Relaxed structures: Fddd Sc2S3(001) on F-43m GaP(110)

1 cell of Sc2S3(001) on 2 of GaP(110), with [1-10] along [1-1-2]; the film is strained by +4.7% and +4.1% in the plane and −1.8% along its normal. The learned potential PET-MAD placed the film on the substrate, for up to three pairs of terminations. DFT then relaxed up to 6 Å on each side of the interface, with the rest of the substrate held and the rest of the film rigid, and the same atoms of each slab alone.

The strained slab of Fddd Sc2S3(001) alone (24 S and 16 Sc atoms), relaxed in r2SCAN+rVV10:
40
Lattice="3.8427 5.4344 0 -3.8427 5.4344 0 0 0 33.6" pbc="T T F"
S 0.017 0.657 6.923
S -0.032 6.593 6.923
Sc -0.008 9.06 7.167
Sc -1.927 6.344 8.641
Sc 1.915 6.344 8.581
S 1.97 3.598 8.728
S -1.986 3.651 8.728
S -0.093 0.787 10.424
S 0.076 6.464 10.423
Sc -0.009 9.06 10.564
Sc 1.914 6.342 12.287
S -2.021 3.523 12.355
S 2.003 3.73 12.355
Sc -0.009 3.627 14.011
S -0.116 0.91 14.093
S 0.102 6.341 14.092
Sc -0.01 9.059 14.173
S -1.838 3.523 15.831
S 1.816 3.733 15.83
Sc 1.914 6.346 15.897
Sc -0.008 3.626 17.703
S -0.106 1.016 17.772
S 0.087 6.239 17.772
Sc -1.931 6.341 19.425
S -1.821 3.624 19.51
S 1.807 3.626 19.508
Sc 1.912 6.343 19.592
S 0.081 1.012 21.247
S -0.102 6.24 21.245
Sc -0.006 3.625 21.312
Sc -1.93 6.342 23.048
S 1.828 3.501 23.185
S -1.846 3.753 23.184
S 0.039 0.879 24.877
S -0.061 6.37 24.877
Sc -0.013 3.627 25.022
Sc -0.01 9.062 24.966
Sc -1.932 6.343 26.43
S 1.933 3.37 26.684
S -1.956 3.881 26.687
